Relaxed structures: amorphous SiO2/HfO2 with an oxide layer of 75% Te and 25% B

Each slab has the added oxide between SiO2 below and HfO2 above. Learned potentials melted, quenched and relaxed it. DFT then relaxed only its middle, for up to 12 steps.

A slab (B2Hf24O111Si24Te6), relaxed in r2SCAN:
167
Lattice="10.5 0 0 0 10.5 0 0 0 30" pbc="T T F"
O 6.674 5.241 5.4
O 9.338 4.465 5.54
O 5.724 2.921 5.644
O 8.583 6.984 5.629
O 5.652 0.36 5.773
O 0.932 2.723 5.916
O 3.814 4.537 5.855
O 0.122 8.522 5.871
O 7.84 9.416 5.868
Si 8.158 5.497 6.029
O 5.369 8.294 6.02
O 1.144 0.239 6.114
Si 5.435 4.437 6.098
O 3.397 1.702 6.207
O 3.029 6.829 6.236
Si 9.041 8.372 6.285
Si 5.002 1.686 6.39
Si 6.322 9.556 6.434
Si 0.051 3.935 6.494
Si 1.845 1.586 6.617
O 1.177 5.092 6.716
Si 1.333 9.261 6.718
Si 2.759 5.348 6.817
O 2.973 9.179 6.761
Si 4.019 7.942 6.852
O 5.596 4.886 7.661
O 8.157 5.403 7.657
O 5.412 1.902 7.935
O 9.838 3.473 7.889
O 8.956 8.503 7.907
O 6.14 9.698 8.052
O 1.737 1.59 8.236
O 4.577 7.365 8.288
O 0.969 8.95 8.275
O 3.217 5.222 8.4
Si 8.679 4.283 8.707
Si 4.744 5.787 8.714
Si 9.995 9.21 8.92
O 9.903 0.354 8.969
O 7.448 3.324 9.165
Si 6.186 2.313 9.288
Si 0.773 1.167 9.496
Si 6.064 10.003 9.619
O 6.796 0.932 9.9
O 9.367 5.092 9.907
O 5.466 5.677 10.146
O 5 2.927 10.204
O 9.722 8.508 10.325
O 4.596 10.184 10.341
O 6.772 8.775 10.405
O 1.494 10.497 10.415
O 0.561 2.41 10.501
Si 9.252 5.143 11.502
Si 6.079 5.444 11.648
Si 4.298 3.005 11.671
O 2.693 3.219 11.679
O 7.643 4.948 11.811
Si 9.677 8.208 11.896
Si 6.678 8.457 11.992
Si 1.448 10.294 12.016
Si 4.449 10.448 11.955
Si 1.101 2.801 12.086
O 9.788 6.584 12.085
O 10.22 4 12.158
O 4.614 1.53 12.341
O 5.109 4.305 12.34
O 6.113 6.956 12.28
O 8.216 8.599 12.548
O 0.424 9.086 12.509
O 2.986 9.927 12.476
O 1.027 1.21 12.678
O 5.638 9.54 12.656
O 1.338 3.34 13.793
O 9.156 2.784 14.525
Te 10.37 4.216 14.546
O 5.384 6.631 15.086
O 6.959 0.945 15.344
O 3.628 1.148 15.545
Te 7.392 2.739 15.724
Te 2.213 10.424 15.655
Te 6.794 7.603 15.85
O 0.478 4.017 16.394
O 5.879 9.104 16.387
Hf 5.322 0.598 16.618
Te 4.969 5.193 16.631
O 0.947 0.92 16.677
O 5.846 2.466 17.042
O 3.157 9.612 17.024
O 8.625 2.571 17.099
O 9.338 5.65 17.15
O 3.48 6.174 17.063
O 6.553 6.253 17.242
O 9.532 9.957 17.202
B 10.169 4.608 17.349
B 10.364 0.459 17.444
O 4.978 0.375 18.62
O 4.946 4.764 18.639
O 10.239 1.06 18.729
O 10.226 4.11 18.672
O 7.439 7.997 18.753
O 7.596 0.798 18.911
O 9.911 7.843 18.949
O 2.127 7.852 18.881
O 2.326 4.41 19.009
O 7.643 4.376 19.009
Hf 8.547 6.257 19.005
O 4.658 7.876 18.966
O 2.404 0.861 19.088
Te 3.248 2.657 19.122
Hf 8.672 9.549 19.094
Hf 8.569 2.59 19.158
Hf 3.339 6.24 19.185
Hf 3.352 9.491 19.153
Hf 6.08 0.756 20.34
Hf 6.094 4.441 20.346
Hf 0.752 4.418 20.42
Hf 0.752 7.85 20.399
Hf 6.022 7.909 20.4
Hf 0.83 0.836 20.462
O 1.913 2.649 20.609
O 4.52 2.639 20.618
O 7.033 2.581 20.6
O 7.108 6.206 20.57
O 9.786 5.996 20.731
O 1.84 6.135 20.693
O 1.869 9.577 20.661
O 7.16 9.584 20.682
O 9.856 2.61 20.819
O 4.573 6.054 20.848
O 9.849 9.73 20.778
O 4.582 9.668 20.853
O 0.448 0.867 22.494
O 5.696 0.859 22.49
O 0.442 4.376 22.491
O 5.69 4.362 22.485
O 0.45 7.881 22.502
O 5.698 7.857 22.493
O 3.167 0.865 22.687
O 8.417 0.866 22.69
O 3.161 4.365 22.678
O 8.414 4.371 22.685
O 3.168 7.868 22.69
O 8.419 7.87 22.697
Hf 4.277 2.616 22.967
Hf 9.527 2.62 22.971
Hf 4.281 6.114 22.968
Hf 9.531 6.12 22.981
Hf 4.283 9.616 22.973
Hf 9.536 9.62 22.985
Hf 1.694 0.869 24.079
Hf 6.943 0.863 24.078
Hf 1.693 4.369 24.075
Hf 6.939 4.364 24.073
Hf 1.699 7.87 24.085
Hf 6.944 7.863 24.081
O 0.393 2.627 24.445
O 5.642 2.615 24.444
O 5.646 6.108 24.447
O 2.837 2.619 24.497
O 8.084 2.616 24.496
O 0.4 6.124 24.455
O 2.843 6.114 24.496
O 8.089 6.113 24.506
O 0.399 9.628 24.465
O 2.842 9.62 24.502
O 5.647 9.612 24.451
O 8.089 9.617 24.508

A slab (B2Hf24O111Si24Te6), relaxed in r2SCAN:
167
Lattice="10.5 0 0 0 10.5 0 0 0 30" pbc="T T F"
O 9.456 5.36 5.466
O 6.75 5.894 5.487
O 4.896 7.964 5.462
O 4.37 0.25 5.762
O 1.628 4.806 5.848
O 0.571 7.324 5.762
O 4.18 5.397 5.92
O 2.514 9.02 5.863
Si 5.356 6.507 6.081
O 6.089 2.103 6.229
O 3.513 2.834 6.207
Si 0.357 5.767 6.201
Si 4.083 9.208 6.186
O 0.042 10.028 6.216
Si 8.049 5.33 6.293
Si 1.043 8.726 6.423
Si 3.06 4.377 6.521
Si 4.574 1.642 6.58
O 7.927 3.803 6.801
O 8.487 1.21 6.998
Si 7.349 2.369 7.209
Si 9.803 0.37 7.42
O 8.207 6.273 7.613
O 5.62 6.753 7.663
O 0.142 5.611 7.822
O 4.476 9.098 7.767
O 1.114 8.47 8.015
O 0.369 1.413 8.125
O 2.906 4.525 8.144
O 4.504 1.344 8.185
O 9.441 9.755 8.549
Si 4.758 7.742 8.601
O 6.78 2.412 8.745
Si 9.351 6.058 8.727
O 3.315 7.041 8.767
Si 0.017 8.71 9.173
Si 3.063 5.589 9.308
Si 5.467 1.736 9.421
O 9.666 7.393 9.516
Si 0.332 1.685 9.72
O 9.001 4.99 9.934
O 0.413 3.274 10.034
O 5.385 7.856 10.079
O 5.993 0.426 10.195
O 9.295 1.267 10.197
O 4.386 5.178 10.158
O 1.77 5.714 10.242
O 4.69 2.616 10.56
O 0.668 9.146 10.557
O 1.383 0.945 10.66
Si 9.868 4.086 10.965
O 7.529 8.884 11.099
Si 4.398 4.04 11.289
Si 6.154 8.026 11.479
Si 6.742 10.285 11.453
Si 9.065 1.461 11.785
Si 1.765 5.375 11.812
Si 0.959 10.169 11.822
O 8.997 3.091 11.945
O 2.915 4.193 12.006
O 0.24 4.9 12.094
O 7.612 0.868 12.264
O 5.584 9.407 12.288
O 5.518 4.307 12.401
O 6.295 6.741 12.404
O 2.595 10.175 12.358
O 10.239 0.652 12.533
O 2.087 6.641 12.735
O 0.604 8.924 12.987
Te 3.68 0.737 13.385
Si 5.873 5.546 13.432
O 2.386 2.035 13.72
Si 1.371 7.74 13.723
O 7.003 4.984 14.529
O 4.682 5.973 14.465
O 8.188 7.616 14.501
Te 9.123 6.024 14.612
O 2.572 8.277 14.631
Te 2.7 3.756 14.736
O 0.332 6.922 14.681
O 4.49 3.239 14.962
O 3.721 10.332 15.053
Te 8.104 2.507 15.507
B 3.095 9.154 15.505
Te 8.227 9.419 15.5
Hf 5.372 4.907 16.115
O 1.961 2.759 16.18
O 8.016 0.826 16.424
O 9.569 3.139 16.47
O 6.686 3.246 16.545
O 3.259 4.899 16.506
O 9.19 5.862 16.482
O 6.779 8.942 16.57
O 3.094 8.95 16.823
O 9.559 9.03 16.766
O 6.75 6.193 16.953
B 8.053 5.867 17.384
Te 2.633 3.547 17.848
O 1.067 4.659 18.147
O 5.098 4.471 18.213
O 8.123 4.641 18.27
O 4.944 1.772 18.426
O 1.032 2.095 18.447
O 4.646 6.999 18.403
O 8.356 6.961 18.416
Hf 6.444 8.087 18.37
O 8.278 2.029 18.642
Hf 9.906 3.31 18.553
O 1.2 7.511 18.612
Hf 6.443 3.041 18.736
Hf 3.156 8.361 18.695
Hf 9.845 8.408 18.704
O 5.07 9.375 19.151
O 7.893 9.356 19.229
O 2.688 10.115 19.538
O 10.27 10.1 19.644
Hf 4.56 0.667 19.95
O 2.934 4.771 19.906
Hf 4.747 5.644 19.947
Hf 8.385 0.616 20.039
Hf 1.278 0.947 20.046
Hf 1.243 5.897 19.951
O 9.982 4.675 20.108
Hf 8.182 5.713 20.115
O 6.509 4.421 20.323
O 6.501 7.048 20.351
O 6.498 1.565 20.456
O 9.96 1.98 20.523
O 3.006 7.207 20.491
O 9.885 7.209 20.481
O 3.007 1.916 20.554
O 1.229 0.717 22.14
O 4.739 0.717 22.142
O 8.23 0.715 22.145
O 1.229 5.967 22.141
O 4.736 5.968 22.143
O 8.23 5.964 22.144
O 1.228 3.24 22.333
O 4.731 3.242 22.335
O 8.228 3.24 22.341
O 1.231 8.492 22.333
O 4.733 8.492 22.336
O 8.231 8.491 22.338
Hf 2.981 2.128 22.624
Hf 6.48 2.124 22.63
Hf 9.978 2.125 22.627
Hf 2.981 7.378 22.624
Hf 6.482 7.375 22.628
Hf 9.98 7.376 22.626
Hf 1.23 4.712 23.722
Hf 4.731 4.711 23.725
Hf 8.229 4.711 23.728
Hf 1.232 9.961 23.723
Hf 4.734 9.961 23.725
Hf 8.233 9.96 23.727
O 2.982 0.754 24.093
O 6.481 0.751 24.103
O 9.981 0.753 24.1
O 2.979 3.564 24.148
O 2.979 6.004 24.094
O 6.48 6.001 24.102
O 9.979 6.003 24.099
O 2.982 8.814 24.15
O 6.477 3.561 24.155
O 9.981 3.563 24.152
O 6.482 8.81 24.154
O 9.984 8.813 24.151

A slab (B2Hf24O111Si24Te6), relaxed in r2SCAN:
167
Lattice="10.5 0 0 0 10.5 0 0 0 30" pbc="T T F"
O 3.771 7.743 5.438
O 9.585 5.311 5.541
O 9.933 0.17 5.716
O 9.465 2.635 5.664
O 1.26 6.575 5.715
O 5.697 9.625 5.718
O 1.648 9.165 5.816
O 7.476 1.032 6.079
Si 2.315 7.725 6.134
O 9.752 8.157 6.094
O 6.062 6.858 6.209
Si 5.131 8.196 6.225
Si 10.224 6.617 6.279
Si 9.016 1.282 6.432
O 4.958 1.707 6.415
Si 0.182 9.459 6.432
Si 6.038 0.501 6.541
Si 9.757 3.975 6.47
O 5.662 4.224 6.783
O 0.708 3.971 7.187
Si 4.71 3.021 7.353
O 3.136 3.356 7.381
Si 5.891 5.716 7.383
O 8.655 4.036 7.658
O 2.402 7.455 7.744
O 4.741 8.423 7.796
O 9.818 6.382 7.851
O 0.458 9.829 8.008
O 6.136 0.165 8.101
O 9.345 1.273 8.053
Si 1.774 3.389 8.252
O 4.539 5.926 8.275
O 7.151 5.95 8.372
Si 8.667 5.42 8.492
Si 3.788 7.325 8.551
O 1.317 1.88 8.683
Si 0.189 0.711 8.841
O 5.104 2.772 8.897
O 1.938 4.506 9.385
Si 6.051 10.411 9.716
O 8.995 5.148 10.037
O 3.568 7.537 10.107
O 4.592 9.882 10.129
O 7.155 9.376 10.325
O 0.015 0.452 10.439
Si 5.062 2.499 10.464
O 6.146 1.292 10.62
O 3.519 2.101 10.85
O 2.144 9.605 10.813
Si 1.768 4.933 10.925
Si 3.593 8.921 10.944
O 0.7 6.14 11.056
O 8.87 7.554 11.105
Si 9.573 6.093 11.196
O 5.417 3.76 11.437
O 3.212 5.304 11.549
Si 7.664 8.531 11.625
Si 1.045 10.443 11.607
O 1.324 3.544 11.662
Si 2.492 2.486 12.066
Si 4.334 4.5 12.427
O 1.735 1.137 12.488
O 6.547 7.774 12.493
O 3.982 8.636 12.459
O 9.281 5.38 12.617
O 0.375 9.517 12.728
O 8.307 9.577 12.739
O 3.47 3.261 13.141
O 4.952 5.554 13.447
Si 9.606 9.153 13.641
Hf 4.995 7.546 13.763
O 9.605 7.574 13.942
Si 9.84 5.993 13.998
O 0.943 5.715 14.121
Te 6.185 0.592 14.225
O 3.125 7.276 14.649
O 5.1 9.601 14.809
O 9.652 9.829 15.078
O 5.705 2.052 15.224
O 8.99 5.385 15.21
Te 2.424 5.695 15.314
O 7.253 10.436 15.651
O 5.638 7.306 15.93
O 0.501 3.663 16.035
O 8.284 2.854 16.136
Te 1.558 9.368 16.487
O 6.081 4.481 16.68
Te 9.268 4.288 16.771
O 1.664 6.592 16.761
O 3.089 10.337 16.826
Hf 5.72 9.332 16.88
Hf 8.839 10.192 16.94
O 0.315 0.101 17.126
Hf 6.437 2.514 17.222
O 2.327 2.603 17.249
B 1.103 3.108 17.179
O 5.298 0.698 17.529
Te 5.764 6.122 17.521
O 7.623 8.762 17.727
O 3.963 5.732 17.89
O 7.853 1.049 17.951
O 0.258 3.285 18.263
O 4.814 8.333 18.298
Hf 3.433 1.292 18.385
O 1.526 8.718 18.365
O 4.746 2.866 18.608
O 7.696 3.289 18.793
O 0.306 6.327 18.927
Hf 2.23 6.58 18.854
O 1.297 1.096 19.233
O 8.329 6.213 19.349
O 9.463 9.942 19.457
O 3.576 10.426 19.826
O 2.412 4.815 19.867
B 9.77 6.179 19.857
Te 0.902 9.916 19.903
Hf 7.897 1.213 19.959
Hf 7.974 8.284 19.951
O 6.768 10.022 20.089
Hf 0.876 3.3 20.199
Hf 4.256 3.933 20.221
Hf 4.69 8.877 20.243
O 5.889 5.023 20.254
Hf 7.759 4.424 20.378
O 9.873 4.858 20.524
O 3.05 7.584 20.453
O 2.804 2.471 20.645
O 9.667 2.123 20.695
O 9.717 7.43 20.721
O 6.284 7.583 20.71
O 6.463 2.311 20.762
O 1.025 3.517 22.326
O 4.53 3.516 22.32
O 8.029 3.517 22.323
O 1.03 8.768 22.337
O 4.532 8.769 22.337
O 8.033 8.771 22.338
O 1.029 0.99 22.524
O 4.529 0.989 22.523
O 8.029 0.99 22.531
O 1.031 6.242 22.524
O 4.531 6.242 22.52
O 8.03 6.245 22.525
Hf 2.779 2.106 22.807
Hf 6.279 2.105 22.808
Hf 9.779 2.108 22.812
Hf 2.781 7.359 22.817
Hf 6.28 7.36 22.817
Hf 9.781 7.36 22.819
Hf 1.029 4.771 23.91
Hf 4.529 4.769 23.905
Hf 8.028 4.769 23.909
Hf 1.029 10.024 23.919
Hf 4.529 10.023 23.92
Hf 8.03 10.022 23.923
O 2.779 0.673 24.341
O 6.276 0.67 24.344
O 9.78 0.672 24.345
O 2.781 3.478 24.276
O 6.278 3.475 24.277
O 9.776 3.477 24.284
O 2.781 5.918 24.338
O 6.277 5.916 24.338
O 9.779 5.918 24.338
O 2.779 8.73 24.291
O 6.281 8.727 24.292
O 9.782 8.729 24.294

A slab (B2Hf24O111Si24Te6), relaxed in r2SCAN:
167
Lattice="10.5 0 0 0 10.5 0 0 0 30" pbc="T T F"
O 0.125 0.099 5.378
O 0.422 7.996 5.436
O 2.744 9.601 5.585
O 8.546 9.056 5.682
O 8.246 1.367 5.803
Si 1.164 9.407 5.844
O 8.871 6.288 5.945
O 7.656 3.997 5.987
Si 9.131 0.048 6.085
Si 9.46 7.758 6.166
O 4.395 0.877 6.535
O 6.388 6.367 6.522
O 4.925 8.612 6.6
Si 7.702 5.45 6.721
Si 7.792 2.586 6.792
Si 3.871 9.848 6.77
O 3.899 6.18 7.242
O 3.931 3.467 7.346
Si 5.206 7.167 7.283
O 6.352 2.299 7.446
O 1.158 9.436 7.455
Si 4.771 2.083 7.578
O 9.299 10.493 7.714
O 9.624 7.905 7.801
O 8.867 2.793 8.003
Si 3.706 4.853 8.178
O 7.91 5.144 8.327
Si 10.282 9.322 8.262
O 3.472 9.816 8.358
O 5.641 7.363 8.848
O 2.251 5.004 8.877
O 10.187 4.862 9
O 4.45 1.598 9.091
Si 8.786 3.986 9.114
O 4.872 4.867 9.311
Si 3.701 0.301 9.702
Si 0.988 5.155 9.881
O 10.34 9.297 9.87
Si 5.374 6.259 9.982
O 2.271 0.749 10.328
O 8.544 3.467 10.596
O 1.402 6.581 10.573
O 4.155 6.917 10.784
O 6.672 5.942 10.85
O 4.563 10.356 11.065
O 0.565 4.218 11.177
Si 9.991 9.624 11.416
Si 2.761 6.561 11.481
O 0.023 0.663 11.641
Si 1.617 1.023 11.81
Si 9.566 4.017 11.769
O 8.448 9.278 11.801
O 2.938 5.054 12.032
O 8.916 5.45 12.177
O 5.936 1.732 12.345
Si 7.326 5.718 12.299
O 2.094 2.459 12.386
Si 5.25 0.245 12.506
O 0.261 8.66 12.476
O 2.676 7.75 12.552
O 2.149 10.37 12.823
O 9.569 2.948 12.94
O 6.625 4.394 12.96
O 6.245 9.573 12.997
Si 2.731 3.813 13.085
O 7.148 7.127 13.072
Si 7.606 8.697 13.078
Si 1.693 8.871 13.197
Si 5.795 3.038 13.315
O 4.258 3.418 13.474
O 4.323 0.395 13.903
B 10.087 3.135 14.216
O 1.991 4.402 14.374
O 8.373 8.878 14.493
O 0.305 2.054 14.683
O 6.295 2.58 14.793
O 1.781 8.569 14.778
O 9.857 4.255 14.883
Te 2.202 6.464 15.102
Te 4.492 9.98 15.617
O 0.498 6.438 15.847
B 5.712 2.208 15.96
O 5.51 0.909 16.324
O 7.806 4.358 16.346
Te 9.149 8.596 16.26
Te 0.746 1.693 16.534
Te 6.106 4.958 16.485
Hf 9.838 4.994 16.716
O 3.082 6.532 16.743
O 8.393 6.887 16.74
O 3.068 10.36 16.708
O 2.25 2.786 16.805
O 5.416 3.193 16.889
O 7.966 9.835 16.949
O 10.129 3.027 17.252
O 1.013 5.187 18.299
O 6.226 5.414 18.304
O 1.36 1.18 18.646
O 1.401 8.371 18.611
O 9.002 5.047 18.716
O 3.919 8.346 18.702
O 6.64 8.333 18.737
O 6.714 1.238 18.782
O 9.169 1.166 18.812
O 3.876 1.329 18.797
Hf 2.646 2.985 18.827
O 3.658 4.765 18.776
Hf 2.559 6.628 18.793
O 9.215 8.343 18.765
Te 7.921 2.782 18.937
Hf 2.665 10.007 18.936
Hf 7.849 6.725 19.065
Hf 7.833 9.988 19.084
Hf 0.006 4.935 20.119
O 1.123 3.162 20.205
O 6.415 3.224 20.195
Hf 5.108 4.888 20.215
Hf 5.242 8.302 20.234
Hf 0.082 1.27 20.258
Hf 5.227 1.319 20.254
Hf 0.105 8.333 20.252
O 1.197 6.56 20.431
O 6.411 6.504 20.509
O 1.221 10.062 20.495
O 6.365 10.056 20.538
O 9.072 3.018 20.571
O 3.851 6.585 20.606
O 3.915 3.069 20.686
O 9.14 6.629 20.697
O 9.16 10.036 20.715
O 3.862 10.066 20.652
O 5.009 1.325 22.339
O 5.009 4.832 22.344
O 5.009 8.325 22.341
O 10.261 1.326 22.351
O 10.261 4.829 22.352
O 10.262 8.323 22.351
O 2.482 1.325 22.537
O 7.734 1.326 22.541
O 2.48 4.829 22.531
O 7.735 4.827 22.541
O 2.479 8.322 22.537
O 7.733 8.326 22.543
Hf 3.598 3.078 22.819
Hf 8.851 3.076 22.831
Hf 3.6 6.576 22.823
Hf 8.851 6.578 22.835
Hf 3.597 10.074 22.821
Hf 8.849 10.076 22.833
Hf 1.017 1.324 23.932
Hf 6.259 1.325 23.925
Hf 1.017 4.825 23.932
Hf 6.263 4.826 23.928
Hf 1.014 8.323 23.935
Hf 6.259 8.326 23.929
O 2.164 3.078 24.348
O 4.966 3.077 24.293
O 10.221 3.076 24.306
O 4.965 6.585 24.302
O 10.219 6.582 24.311
O 4.966 10.077 24.294
O 10.222 10.078 24.304
O 7.408 3.076 24.352
O 2.163 6.571 24.355
O 7.407 6.574 24.357
O 2.164 10.073 24.354
O 7.408 10.076 24.357

A slab (B2Hf24O111Si24Te6), relaxed in r2SCAN:
167
Lattice="10.5 0 0 0 10.5 0 0 0 30" pbc="T T F"
O 7.008 1.477 5.388
O 7.602 4.289 5.421
O 7.91 9.407 5.474
O 3.692 1.853 5.589
O 8.846 6.849 5.647
O 3.615 4.779 5.689
O 2.352 7.379 5.764
O 5.194 10.15 5.793
O 0.074 8.82 5.997
Si 6.789 10.482 6.033
O 2.514 9.981 6.091
Si 7.038 2.917 6.158
Si 9.007 8.393 6.2
Si 3.836 0.393 6.343
Si 3.943 3.288 6.343
Si 7.943 5.652 6.294
Si 2.973 6.073 6.512
Si 1.629 8.667 6.485
O 6.534 6.389 6.606
O 5.534 3.272 6.699
O 8.116 2.613 7.324
O 1.665 5.462 7.263
O 4.109 6.675 7.518
O 2.869 3.189 7.573
O 8.678 5.124 7.658
O 6.96 10.434 7.654
O 8.649 8.45 7.798
O 3.984 0.674 7.948
O 0.127 3.354 7.877
Si 5.672 6.67 7.937
Si 1.584 4.051 8.041
O 1.655 8.47 8.111
Si 9.042 3.619 8.172
O 6.181 8.06 8.633
Si 7.398 9.168 8.574
O 5.913 5.393 8.905
Si 3.65 0.67 9.514
O 1.878 4.311 9.587
Si 1.554 9.059 9.618
O 2.151 0.067 9.681
O 8.779 3.529 9.747
O 3.713 2.201 10.01
O 7.933 9.545 10.023
O 0.033 9.054 10.148
Si 5.524 5.446 10.537
O 4.717 10.368 10.46
O 2.476 8.182 10.584
O 4.138 6.229 10.85
Si 9.178 9.173 10.998
O 5.392 3.923 11.104
Si 1.685 4.349 11.168
Si 9.275 3.677 11.264
O 6.691 6.262 11.314
Si 4.184 2.868 11.402
O 0.361 3.485 11.483
O 1.586 5.901 11.542
Si 2.832 6.949 11.539
O 8.83 7.768 11.72
O 6.843 0.664 11.84
O 8.948 5.12 11.881
Si 5.296 0.231 11.954
O 2.911 3.677 11.993
O 9.322 10.413 12.041
O 8.607 2.515 12.115
Si 8.057 6.419 12.16
O 4.561 1.646 12.405
Si 8.233 1.015 12.531
O 5.176 9.533 13.003
O 2.932 7.45 13.067
O 7.694 6.58 13.759
O 5.069 6.534 14.059
O 8.154 1.166 14.162
O 0.783 4.942 14.306
Hf 6.072 8.241 14.388
O 7.754 9.366 14.374
Te 10.385 3.384 14.495
Te 3.303 6.296 14.685
O 8.637 4.128 14.81
B 7.696 0.089 14.897
Te 3.143 9.911 15.316
Te 8.211 5.927 15.647
O 2.356 7.733 15.614
O 4.769 9.054 15.65
O 3.725 1.107 15.921
O 7.084 0.337 16.126
O 6.859 7.349 16.089
O 0.528 2.946 16.254
O 6.895 4.919 16.538
O 4.13 6.348 16.586
Te 6.417 2.05 16.666
Te 1.633 4.406 17.22
O 2.642 9.708 17.193
O 8.018 2.56 17.412
O 2.962 3.145 17.548
Hf 2.761 7.608 17.749
Hf 5.886 6.31 17.775
Hf 3.012 1.183 17.959
O 5.483 1.31 18.185
O 0.903 7.468 18.362
O 0.305 4.091 18.55
O 2.78 5.527 18.561
O 4.746 7.831 18.717
O 1.244 1.304 18.813
O 7.441 6.99 18.76
O 9.069 0.492 18.959
Hf 9.098 2.431 19.122
O 5.492 4.862 19.226
B 8.611 9.94 19.619
O 8.658 4.347 19.841
O 2.721 8.47 19.781
O 9.421 8.828 19.815
O 3.579 1.01 19.866
O 7.323 2.212 20.133
O 7.334 9.803 20.157
Hf 5.69 1.015 20.257
Hf 3.423 4.867 20.337
Hf 0.787 7.995 20.281
Si 4.231 8.159 20.279
Hf 0.236 4.654 20.509
Hf 7.879 7.623 20.536
O 2.086 3.426 20.567
Hf 6.816 4.311 20.665
Hf 1.651 1.272 20.75
O 1.698 6.043 20.783
O 10.269 2.606 20.942
O 4.898 9.521 20.92
O 5.062 2.938 21.023
O 9.777 6.532 20.959
O 4.377 6.666 20.975
O 0.855 9.944 21.059
O 6.926 6.158 21.337
O 3.313 1.097 22.64
O 8.562 1.08 22.639
O 3.313 4.591 22.633
O 8.562 4.581 22.634
O 3.312 8.099 22.637
O 8.562 8.084 22.637
O 0.592 1.09 22.835
O 5.842 1.088 22.833
O 0.592 4.588 22.835
O 5.842 4.588 22.829
O 0.59 8.093 22.837
O 5.842 8.091 22.831
Hf 4.726 2.839 23.118
Hf 9.978 2.837 23.121
Hf 4.73 6.34 23.115
Hf 9.98 6.337 23.12
Hf 4.725 9.84 23.122
Hf 9.976 9.84 23.124
Hf 2.062 1.093 24.227
Hf 7.311 1.083 24.224
Hf 2.067 4.591 24.222
Hf 7.315 4.583 24.219
Hf 2.064 8.094 24.224
Hf 7.313 8.084 24.222
O 3.36 2.846 24.595
O 6.166 2.836 24.646
O 8.607 2.832 24.592
O 0.922 6.342 24.646
O 3.363 6.343 24.587
O 6.169 6.337 24.643
O 8.612 6.328 24.592
O 3.358 9.845 24.597
O 6.165 9.836 24.65
O 8.607 9.829 24.598
O 0.917 2.842 24.651
O 0.915 9.845 24.653
